Relaxed structures: Pnma NaMgF3(001) on Pnma LaFeO3(100)

1 cell of NaMgF3(001) on 1 of LaFeO3(100), with [100] along [001]; the film is strained by +3.5% and +1.7% in the plane and −1.9% along its normal. The learned potential PET-MAD placed the film on the substrate, for up to three pairs of terminations. DFT then relaxed up to 6 Å on each side of the interface, with the rest of the substrate held and the rest of the film rigid, and the same atoms of each slab alone.

The interface (42 F, 14 Fe, 14 La, 14 Mg, 14 Na and 42 O atoms), relaxed in r2SCAN+rVV10:
140
Lattice="5.5332 0 0 0 7.8196 0 0 0 50.4" pbc="T T F"
O 3.807 0.089 6.819
O 3.803 3.819 6.818
La 2.934 5.866 7.648
O 0.402 1.957 7.689
Fe 5.383 0.086 7.863
La 2.817 1.957 7.871
Fe 5.381 3.827 7.862
O 5.338 5.861 7.855
O 1.54 4.141 8.888
O 1.538 7.588 8.885
O 4.352 0.262 9.457
O 4.351 3.643 9.455
La 0.08 5.864 10.339
Fe 2.748 0.021 10.519
O 2.384 1.955 10.481
Fe 2.749 3.89 10.519
O 3.104 5.865 10.507
La 5.513 1.955 10.723
O 1.223 4.206 11.742
O 1.223 7.522 11.742
O 3.972 0.311 12.083
O 3.972 3.599 12.083
La 2.731 5.865 13.12
O 0.413 1.955 13.209
Fe 0 0 13.286
Fe 0 3.91 13.286
O 5.12 5.865 13.364
La 2.802 1.955 13.452
O 1.561 4.221 14.49
O 1.561 7.508 14.49
O 4.328 0.311 14.855
O 4.328 3.599 14.855
La 0.035 5.865 15.892
O 2.353 1.955 15.98
Fe 2.767 0 16.058
Fe 2.767 3.91 16.058
O 3.18 5.865 16.136
La 5.498 1.955 16.224
O 1.206 4.221 17.262
O 1.206 7.508 17.262
O 3.972 0.311 17.626
O 3.972 3.599 17.626
La 2.731 5.865 18.664
Fe 0 0 18.83
O 0.413 1.955 18.752
Fe 0 3.91 18.83
O 5.12 5.865 18.908
La 2.802 1.955 18.996
O 1.561 4.221 20.034
O 1.561 7.508 20.034
O 4.321 0.316 20.384
O 4.321 3.594 20.384
La 0.025 5.865 21.409
O 2.385 1.955 21.576
Fe 2.783 3.924 21.594
O 3.173 5.865 21.628
Fe 2.783 7.806 21.594
La 5.5 1.955 21.751
O 1.189 4.223 22.735
O 1.19 7.505 22.736
O 3.967 0.239 23.186
O 3.967 3.671 23.186
O 0.314 1.955 24.179
La 2.744 5.865 24.206
Fe 0.088 3.954 24.319
Fe 0.088 7.776 24.318
La 2.752 1.955 24.444
O 5.152 5.865 24.468
O 1.679 4.014 25.403
O 1.677 7.716 25.404
F 4.287 0.427 25.996
F 4.289 3.481 25.997
F 3.146 5.866 26.798
Na 5.464 5.867 26.852
Na 0.135 1.951 26.958
Mg 2.674 3.961 27.123
Mg 2.673 7.77 27.123
F 2.426 1.956 27.278
F 1.034 4.333 28.137
F 1.031 7.403 28.136
F 3.744 4.107 28.731
F 3.743 7.627 28.732
F 5.357 1.957 29.205
Na 2.41 5.867 29.626
Mg 5.447 0.002 29.709
Mg 5.448 3.912 29.708
Na 2.991 1.958 29.754
F 0.024 5.867 30.164
F 1.573 0.37 30.723
F 1.573 3.544 30.724
F 4.346 0.398 31.294
F 4.346 3.517 31.294
F 2.863 5.867 31.843
Na 0.233 1.958 32.222
Mg 2.691 0.002 32.313
Mg 2.692 3.912 32.313
Na 5.15 5.867 32.403
F 2.52 1.957 32.783
F 1.045 4.298 33.327
F 1.044 7.437 33.328
F 3.812 4.298 33.881
F 3.811 7.437 33.883
F 5.285 1.957 34.426
Na 2.383 5.867 34.806
Mg 5.458 0.002 34.897
Mg 5.459 3.912 34.896
Na 3 1.958 34.987
F 0.098 5.867 35.367
F 1.572 0.388 35.911
F 1.572 3.526 35.912
F 4.339 0.385 36.466
F 4.338 3.529 36.464
F 2.863 5.867 37.01
Na 0.233 1.958 37.389
Mg 2.691 0.002 37.48
Mg 2.692 3.912 37.48
Na 5.15 5.867 37.571
F 2.52 1.957 37.95
F 1.045 4.298 38.494
F 1.044 7.437 38.495
F 3.834 4.283 39.067
F 3.833 7.454 39.07
F 5.301 1.958 39.666
Na 2.424 5.866 39.989
Mg 5.482 -0.001 40.105
Na 3.025 1.959 40.133
Mg 5.483 3.918 40.105
F 0.133 5.867 40.564
F 1.696 0.3 40.961
F 1.695 3.617 40.964
F 4.425 0.288 41.77
F 4.426 3.63 41.77
F 3.014 5.871 42.52
Mg 2.65 0.037 42.597
Mg 2.651 3.882 42.597
Na 5.505 5.871 42.845
Na 0.207 1.96 42.978
F 2.767 1.96 43.035
F 1.054 4.057 43.594
F 1.058 7.675 43.601

The strained slab of Pnma NaMgF3(001) alone (42 F, 14 Mg and 14 Na atoms), relaxed in r2SCAN+rVV10:
70
Lattice="5.5332 0 0 0 7.8196 0 0 0 30.72" pbc="T T F"
F 4.362 0.117 6.666
F 4.363 3.802 6.667
F 2.539 5.869 7.174
Na 5.304 5.868 7.247
Na 5.426 1.959 7.404
Mg 2.75 3.957 7.636
Mg 2.75 7.78 7.635
F 2.41 1.959 7.714
F 0.982 4.177 8.497
F 0.982 7.561 8.496
F 3.69 4.225 9.284
F 3.69 7.512 9.284
F 5.228 1.958 9.685
Mg 5.434 0.008 10.148
Mg 5.434 3.908 10.148
Na 2.354 5.868 10.118
Na 2.952 1.958 10.242
F 0.099 5.868 10.581
F 1.556 0.381 11.178
F 1.556 3.533 11.178
F 4.355 0.376 11.773
F 4.356 3.538 11.773
F 2.859 5.866 12.299
Na 0.228 1.957 12.679
Mg 2.687 0.001 12.77
Mg 2.688 3.911 12.77
Na 5.145 5.867 12.86
F 2.515 1.956 13.24
F 1.04 4.297 13.784
F 1.04 7.436 13.784
F 3.807 4.297 14.338
F 3.807 7.436 14.339
F 5.281 1.956 14.883
Na 2.379 5.867 15.262
Mg 5.454 0.001 15.354
Na 2.995 1.957 15.444
Mg 5.455 3.911 15.352
F 0.093 5.866 15.823
F 1.567 0.387 16.367
F 1.567 3.525 16.369
F 4.335 0.385 16.923
F 4.333 3.528 16.921
F 2.859 5.866 17.466
Na 0.228 1.957 17.846
Mg 2.687 0.001 17.936
Mg 2.688 3.911 17.937
Na 5.145 5.867 18.027
F 2.515 1.956 18.407
F 1.04 4.297 18.951
F 1.04 7.436 18.951
F 3.83 4.282 19.523
F 3.828 7.453 19.526
F 5.297 1.957 20.123
Na 2.42 5.865 20.446
Na 3.021 1.958 20.59
Mg 5.479 3.917 20.561
Mg 5.478 7.818 20.561
F 0.128 5.867 21.021
F 1.691 0.299 21.418
F 1.691 3.616 21.421
F 4.42 0.287 22.227
F 4.422 3.629 22.226
F 3.01 5.87 22.976
Mg 2.645 0.036 23.054
Mg 2.646 3.881 23.053
Na 5.5 5.87 23.301
Na 0.202 1.959 23.435
F 2.762 1.959 23.492
F 1.049 4.056 24.051
F 1.054 7.674 24.057

The interface (42 F, 14 Fe, 14 La, 14 Mg, 14 Na and 42 O atoms), relaxed in r2SCAN+rVV10:
140
Lattice="5.5332 0 0 0 7.8196 0 0 0 50.4" pbc="T T F"
O 3.826 0.021 6.842
O 2.05 3.878 6.785
Fe 0.411 3.865 7.733
O 5.289 5.624 7.733
O 0.181 1.993 7.778
La 2.92 5.769 7.812
Fe 5.365 0.057 7.854
La 2.816 1.887 7.896
O 1.488 7.561 8.729
O 4.061 3.632 9.245
O 1.283 4.092 9.375
O 4.355 0.176 9.489
La 0.024 5.834 10.427
O 2.352 1.876 10.502
Fe 2.776 0.005 10.624
La 5.479 2.037 10.646
Fe 2.728 3.854 10.599
O 3.069 5.876 10.558
O 1.2 7.496 11.751
O 1.254 4.212 11.894
O 3.972 0.311 12.124
O 3.972 3.599 12.124
O 0.413 1.955 13.249
La 2.731 5.865 13.161
Fe 0 0 13.327
Fe 0 3.91 13.327
O 5.12 5.865 13.405
La 2.802 1.955 13.493
O 1.561 4.221 14.531
O 1.561 7.508 14.531
O 4.328 0.311 14.895
O 4.328 3.599 14.895
La 0.035 5.865 15.933
O 2.353 1.955 16.021
Fe 2.767 0 16.099
Fe 2.767 3.91 16.099
O 3.18 5.865 16.177
La 5.498 1.955 16.265
O 1.206 4.221 17.303
O 1.206 7.508 17.303
O 3.972 0.311 17.667
O 3.972 3.599 17.667
La 2.731 5.865 18.705
O 0.413 1.955 18.793
Fe 0 0 18.871
Fe 0 3.91 18.871
O 5.12 5.865 18.949
La 2.802 1.955 19.037
O 1.561 4.221 20.075
O 1.561 7.508 20.075
O 4.341 0.292 20.446
O 4.315 3.608 20.371
O 2.391 1.965 21.534
La 0.055 5.849 21.533
Fe 2.782 0.006 21.622
Fe 2.787 3.932 21.595
O 3.157 5.882 21.733
La 5.511 1.949 21.755
O 1.166 7.675 22.74
O 4.117 3.563 22.986
O 1.385 4.095 22.999
O 3.926 0.338 23.26
O 5.219 5.901 24.105
La 2.811 5.886 24.264
La 2.696 2.038 24.351
Fe 5.373 3.951 24.385
Fe 0.097 7.802 24.362
O 0.27 1.984 24.461
O 1.673 7.562 25.435
O 3.938 3.987 25.637
F 1.338 4.334 25.759
F 4.317 7.72 26.063
F 2.671 1.959 26.807
Na 5.304 2.011 27.022
Na 0.114 5.989 26.965
Mg 2.626 0.004 27.169
Mg 2.693 3.942 27.187
F 2.632 5.882 27.551
F 0.957 0.336 28.145
F 1.075 3.536 28.229
F 3.739 0.353 28.745
F 3.859 3.537 28.673
F 5.272 5.875 29.236
Na 2.377 1.983 29.64
Mg 5.415 0.017 29.744
Mg 5.452 3.925 29.75
Na 2.984 5.909 29.842
F 0.073 1.964 30.224
F 1.558 4.327 30.771
F 1.54 7.453 30.765
F 4.311 4.314 31.306
F 4.307 7.437 31.319
F 2.838 1.975 31.878
Mg 2.667 0.02 32.348
Mg 2.666 3.93 32.348
Na 0.207 5.885 32.258
Na 5.124 1.975 32.439
F 2.494 5.884 32.818
F 1.02 0.405 33.362
F 1.019 3.544 33.363
F 3.787 0.405 33.916
F 3.786 3.545 33.918
F 5.26 5.884 34.462
Na 2.358 1.975 34.841
Mg 5.434 0.02 34.931
Mg 5.433 3.929 34.932
Na 2.974 5.885 35.022
F 0.072 1.974 35.402
F 1.547 4.316 35.946
F 1.547 7.454 35.947
F 4.314 4.313 36.502
F 4.313 7.456 36.499
F 2.838 1.975 37.045
Na 0.207 5.885 37.424
Mg 2.667 0.02 37.515
Mg 2.666 3.93 37.515
Na 5.124 1.975 37.606
F 2.494 5.884 37.985
F 1.02 0.405 38.529
F 1.019 3.544 38.53
F 3.809 0.39 39.102
F 3.807 3.562 39.105
F 5.276 5.886 39.701
Na 2.399 1.974 40.024
Mg 5.458 0.025 40.14
Mg 5.457 3.927 40.14
Na 3 5.886 40.168
F 0.107 1.975 40.599
F 1.671 4.227 40.996
F 1.67 7.544 41
F 4.4 4.216 41.805
F 4.401 7.557 41.805
F 2.989 1.978 42.555
Mg 2.624 3.964 42.632
Mg 2.625 7.809 42.632
Na 5.479 1.979 42.88
Na 0.181 5.887 43.013
F 2.742 5.887 43.071
F 1.028 0.165 43.63
F 1.033 3.783 43.636
